Relaxed structures: Pm-3m RuAl(100) on P42/mnm GeO2(100)

3 cells of RuAl(100) on 2 of GeO2(100), with [010] along [001]; the film is strained by −1.5% and −3.5% in the plane and +2.8% along its normal. The learned potential PET-MAD placed the film on the substrate, for up to three pairs of terminations. DFT then relaxed up to 6 Å on each side of the interface, with the rest of the substrate held and the rest of the film rigid, and the same atoms of each slab alone.

The interface (12 Al, 16 Ge, 32 O and 12 Ru atoms), relaxed in r2SCAN+rVV10:
72
Lattice="2.8753 0 0 0 8.7991 0 0 0 43.2" pbc="T T F"
O 2.874 1.603 6.892
O 2.874 6.002 6.892
Ge 1.437 2.125 7.864
Ge 1.437 6.524 7.864
O 0 3.203 8.635
O 0 7.603 8.635
O 1.438 0.923 9.249
O 1.438 5.323 9.249
Ge 0 0.002 10.063
Ge 0 4.402 10.063
O 1.438 3.545 10.907
O 1.438 7.944 10.907
O 0 1.345 11.415
O 0 5.744 11.415
Ge 1.438 2.2 12.266
Ge 1.438 6.599 12.266
O 0 3.055 13.121
O 0 7.455 13.121
O 1.438 0.856 13.61
O 1.438 5.255 13.61
Ge 0 0 14.466
Ge 0 4.4 14.466
O 1.438 3.544 15.321
O 1.438 7.943 15.321
O 0 1.344 15.81
O 0 5.744 15.81
Ge 1.438 2.2 16.665
Ge 1.438 6.599 16.665
O 0 3.055 17.521
O 0 7.455 17.521
O 1.438 0.856 18.009
O 1.438 5.255 18.009
Ge 0 0 18.865
Ge 0 4.4 18.865
O 1.438 3.547 19.717
O 1.438 7.947 19.726
O 0.004 1.342 20.218
O 2.874 5.753 20.184
Ge 1.44 2.216 21.066
Ge 1.437 6.58 21.051
O 2.874 3.062 21.921
O 0.002 7.443 21.923
O 1.426 5.231 22.357
O 1.46 0.899 22.453
Ge 2.858 4.424 23.262
Ge 0.03 8.784 23.267
O 1.411 3.515 24.136
O 2.846 5.77 24.55
Al 1.4 5.935 25.734
Al 1.381 3.042 25.917
Al 1.36 0.048 26.016
Ru 2.807 1.565 27.336
Ru 2.812 4.496 27.439
Ru 2.804 7.367 27.409
Al 1.37 0.09 28.919
Al 1.373 2.994 28.947
Al 1.371 5.938 28.979
Ru 2.809 1.531 30.482
Ru 2.81 4.464 30.507
Ru 2.809 7.418 30.496
Al 1.371 0.072 31.999
Al 1.371 3.005 31.999
Al 1.371 5.938 31.999
Ru 2.81 1.538 33.517
Ru 2.81 4.471 33.517
Ru 2.81 7.405 33.517
Al 1.373 0.072 35.023
Al 1.373 3.005 35.023
Al 1.373 5.938 35.023
Ru 2.811 1.539 36.48
Ru 2.811 4.472 36.48
Ru 2.811 7.405 36.48

The strained slab of Pm-3m RuAl(100) alone (12 Al and 12 Ru atoms), relaxed in r2SCAN+rVV10:
24
Lattice="2.8753 0 0 0 8.7991 0 0 0 24" pbc="T T F"
Al 1.399 0.064 6.809
Al 1.399 2.997 6.809
Al 1.399 5.93 6.809
Ru 2.837 1.53 8.103
Ru 2.837 4.463 8.103
Ru 2.837 7.396 8.102
Al 1.399 0.064 9.673
Al 1.399 2.997 9.673
Al 1.399 5.93 9.673
Ru 2.837 1.53 11.195
Ru 2.837 4.463 11.195
Ru 2.837 7.396 11.195
Al 1.399 0.064 12.704
Al 1.399 2.997 12.704
Al 1.399 5.93 12.704
Ru 2.838 1.53 14.222
Ru 2.838 4.463 14.222
Ru 2.838 7.396 14.222
Al 1.401 0.064 15.728
Al 1.401 2.997 15.728
Al 1.401 5.93 15.728
Ru 2.839 1.531 17.185
Ru 2.839 4.464 17.185
Ru 2.839 7.397 17.185

The interface (12 Al, 16 Ge, 32 O and 12 Ru atoms), relaxed in r2SCAN+rVV10:
72
Lattice="2.8753 0 0 0 8.7991 0 0 0 43.2" pbc="T T F"
O 2.874 1.603 7.043
O 2.874 6.002 7.043
Ge 1.437 2.125 8.015
Ge 1.437 6.524 8.015
O 0 3.203 8.786
O 0 7.603 8.786
O 1.438 0.923 9.4
O 1.438 5.323 9.4
Ge 0 0.002 10.214
Ge 0 4.402 10.214
O 1.438 3.545 11.058
O 1.438 7.944 11.058
O 0 1.345 11.566
O 0 5.744 11.566
Ge 1.438 2.2 12.417
Ge 1.438 6.599 12.417
O 0 3.055 13.273
O 0 7.455 13.273
O 1.438 0.856 13.761
O 1.438 5.255 13.761
Ge 0 0 14.617
Ge 0 4.4 14.617
O 1.438 3.544 15.472
O 1.438 7.943 15.472
O 0 1.344 15.961
O 0 5.744 15.961
Ge 1.438 2.2 16.816
Ge 1.438 6.599 16.816
O 0 3.055 17.672
O 0 7.455 17.672
O 1.438 0.856 18.16
O 1.438 5.255 18.16
Ge 0 0 19.016
Ge 0 4.4 19.016
O 1.438 3.558 19.863
O 1.442 7.949 19.899
O 2.874 1.369 20.327
O 0.013 5.745 20.361
Ge 1.435 2.231 21.172
Ge 1.453 6.563 21.25
O 2.873 3.027 22.064
O 0.015 7.409 22.142
O 1.437 0.806 22.452
O 1.506 5.162 22.542
Ge 2.874 0.111 23.346
Ge 0.143 4.335 23.474
O 1.254 2.785 24.242
O 1.304 6.782 24.81
Ru 2.761 8.15 25.608
Ru 2.699 2.59 25.689
Ru 2.768 5.474 25.654
Al 1.29 0.957 27.091
Al 1.288 3.988 27.233
Al 1.301 6.859 27.36
Ru 2.727 2.448 28.68
Ru 2.733 8.367 28.742
Ru 2.732 5.386 28.792
Al 1.294 1.021 30.277
Al 1.294 3.9 30.276
Al 1.295 6.885 30.286
Ru 2.733 2.47 31.807
Ru 2.733 5.404 31.807
Ru 2.733 8.337 31.807
Al 1.296 1.004 33.298
Al 1.296 3.937 33.298
Al 1.296 6.87 33.298
Ru 2.733 2.47 34.852
Ru 2.733 5.403 34.852
Ru 2.733 8.336 34.852
Al 1.296 1.006 36.188
Al 1.296 3.939 36.188
Al 1.296 6.872 36.188

The strained slab of Pm-3m RuAl(100) alone (12 Al and 12 Ru atoms), relaxed in r2SCAN+rVV10:
24
Lattice="2.8753 0 0 0 8.7991 0 0 0 24" pbc="T T F"
Ru 2.808 2.504 6.809
Ru 2.808 5.579 6.823
Ru 2.808 8.352 6.849
Al 1.37 4.019 8.235
Al 1.37 1.067 8.29
Al 1.37 6.948 8.347
Ru 2.808 2.553 9.776
Ru 2.808 5.462 9.796
Ru 2.808 8.418 9.816
Al 1.37 1.092 11.32
Al 1.37 4.005 11.322
Al 1.37 6.936 11.321
Ru 2.808 2.545 12.83
Ru 2.808 5.478 12.83
Ru 2.808 8.411 12.83
Al 1.371 1.078 14.321
Al 1.371 4.011 14.321
Al 1.371 6.944 14.321
Ru 2.808 2.544 15.875
Ru 2.808 5.477 15.875
Ru 2.808 8.41 15.875
Al 1.371 1.08 17.211
Al 1.371 4.013 17.211
Al 1.371 6.946 17.211
